Relaxed crystal structures

ZrOsB (I41md), relaxed in r2SCAN:
{"group": "I4_1md", "cell": {"a": 3.88, "c": 11.855}, "sites": [["Zr", "4a", 0, 0, 0], ["Os", "4a", 0, 0, 0.5824], ["B", "4a", 0, 0, 0.4071]]}

ZrReSi (P4122), relaxed in r2SCAN:
{"group": "P4_122", "cell": {"a": 5.127, "c": 7.391}, "sites": [["Zr", "4c", 0.2526, 0.2526, 0.375], ["Re", "4a", 0, 0.2442, 0], ["Si", "4b", 0.5, 0.2375, 0]]}

Zr3Re3OsBe2 (P4322), relaxed in r2SCAN:
{"group": "P4_322", "cell": {"a": 5.128, "c": 21.71}, "sites": [["Zr", "4c", 0.7548, 0.7548, 0.625], ["Zr", "8d", 0.2526, 0.7472, 0.041], ["Re", "4a", 0, 0.2567, 0], ["Os", "4b", 0.5, 0.2691, 0], ["Re", "8d", 0.7464, 0.0041, 0.0851], ["Be", "8d", 0.7519, 0.5088, 0.0835]]}

Th2Zr2Ir (I4/mmm), relaxed in r2SCAN:
{"group": "I4/mmm", "cell": {"a": 3.78, "c": 17.489}, "sites": [["Ir", "2a", 0, 0, 0], ["Th", "4e", 0, 0, 0.4095], ["Zr", "4e", 0, 0, 0.2137]]}

ZrReSi (P4/nmm), relaxed in r2SCAN:
{"group": "P4/nmm", "origin": 2, "cell": {"a": 3.832, "c": 6.901}, "sites": [["Re", "2a", 0.75, 0.25, 0], ["Zr", "2c", 0.25, 0.25, 0.3428], ["Si", "2c", 0.25, 0.25, 0.7559]]}

ZrWSi (P4/nmm), relaxed in r2SCAN:
{"group": "P4/nmm", "origin": 2, "cell": {"a": 3.773, "c": 7.246}, "sites": [["W", "2a", 0.75, 0.25, 0], ["Zr", "2c", 0.25, 0.25, 0.3557], ["Si", "2c", 0.25, 0.25, 0.7422]]}

Zr3ReOsSi2 (I41md), relaxed in r2SCAN:
{"group": "I4_1md", "cell": {"a": 3.578, "c": 37.4}, "sites": [["Zr", "4a", 0, 0, 0], ["Zr", "4a", 0, 0, 0.0829], ["Zr", "4a", 0, 0, 0.9161], ["Os", "4a", 0, 0, 0.5383], ["Re", "4a", 0, 0, 0.4596], ["Si", "4a", 0, 0, 0.604], ["Si", "4a", 0, 0, 0.3935]]}

ZrOsB (I41/amd), relaxed in r2SCAN:
{"group": "I4_1/amd", "origin": 1, "cell": {"a": 3.307, "c": 29.585}, "sites": [["Os", "8e", 0, 0, 0.2228], ["Zr", "8e", 0, 0, 0.3284], ["B", "8e", 0, 0, 0.1424]]}

Zr2W3Si (P4332), relaxed in r2SCAN:
{"group": "P4_332", "cell": {"a": 7.52}, "sites": [["Zr", "8c", -0.0001, -0.0001, -0.0001], ["W", "12d", 0.125, 0.375, 0.875], ["Si", "4b", 0.625, 0.625, 0.625]]}

Hf3Zr3Os2 (P4/mmm), relaxed in r2SCAN:
{"group": "P4/mmm", "cell": {"a": 3.242, "c": 15.224}, "sites": [["Hf", "1a", 0, 0, 0], ["Os", "2h", 0.5, 0.5, 0.1071], ["Hf", "2g", 0, 0, 0.2129], ["Zr", "2h", 0.5, 0.5, 0.3523], ["Zr", "1b", 0, 0, 0.5]]}

Hf3Zr3TaOs2 (I4mm), relaxed in r2SCAN:
{"group": "I4mm", "cell": {"a": 3.239, "c": 33.96}, "sites": [["Hf", "2a", 0, 0, 0], ["Os", "2a", 0, 0, 0.5477], ["Hf", "2a", 0, 0, 0.0954], ["Ta", "2a", 0, 0, 0.6518], ["Zr", "2a", 0, 0, 0.2099], ["Zr", "2a", 0, 0, 0.7756], ["Zr", "2a", 0, 0, 0.3418], ["Hf", "2a", 0, 0, 0.9046], ["Os", "2a", 0, 0, 0.4518]]}

Zr2Ta3Re (P63/mmc), relaxed in r2SCAN:
{"group": "P6_3/mmc", "cell": {"a": 5.648, "c": 8.477}, "sites": [["Zr", "4f", "1/3", "2/3", 0.062], ["Re", "2a", 0, 0, 0], ["Ta", "6h", 0.8319, 0.6638, 0.25]]}

Zr2Ta3Si (P63/mmc), relaxed in r2SCAN:
{"group": "P6_3/mmc", "cell": {"a": 5.479, "c": 8.868}, "sites": [["Zr", "4f", "1/3", "2/3", 0.0589], ["Si", "2a", 0, 0, 0], ["Ta", "6h", 0.829, 0.658, 0.25]]}

Zr4Ta5Os2Al (Amm2), relaxed in r2SCAN:
{"group": "Amm2", "cell": {"a": 8.484, "b": 5.547, "c": 9.69}, "sites": [["Zr", "4c", 0.1879, 0, 0.3333], ["Zr", "4c", 0.3112, 0, 0.6642], ["Os", "4c", 0.2503, 0, -0.0031], ["Al", "2a", 0, 0, 0.8226], ["Ta", "4d", 0, 0.2498, 0.5748], ["Ta", "2b", 0.5, 0, 0.1666], ["Ta", "4e", 0.5, 0.2478, 0.414]]}
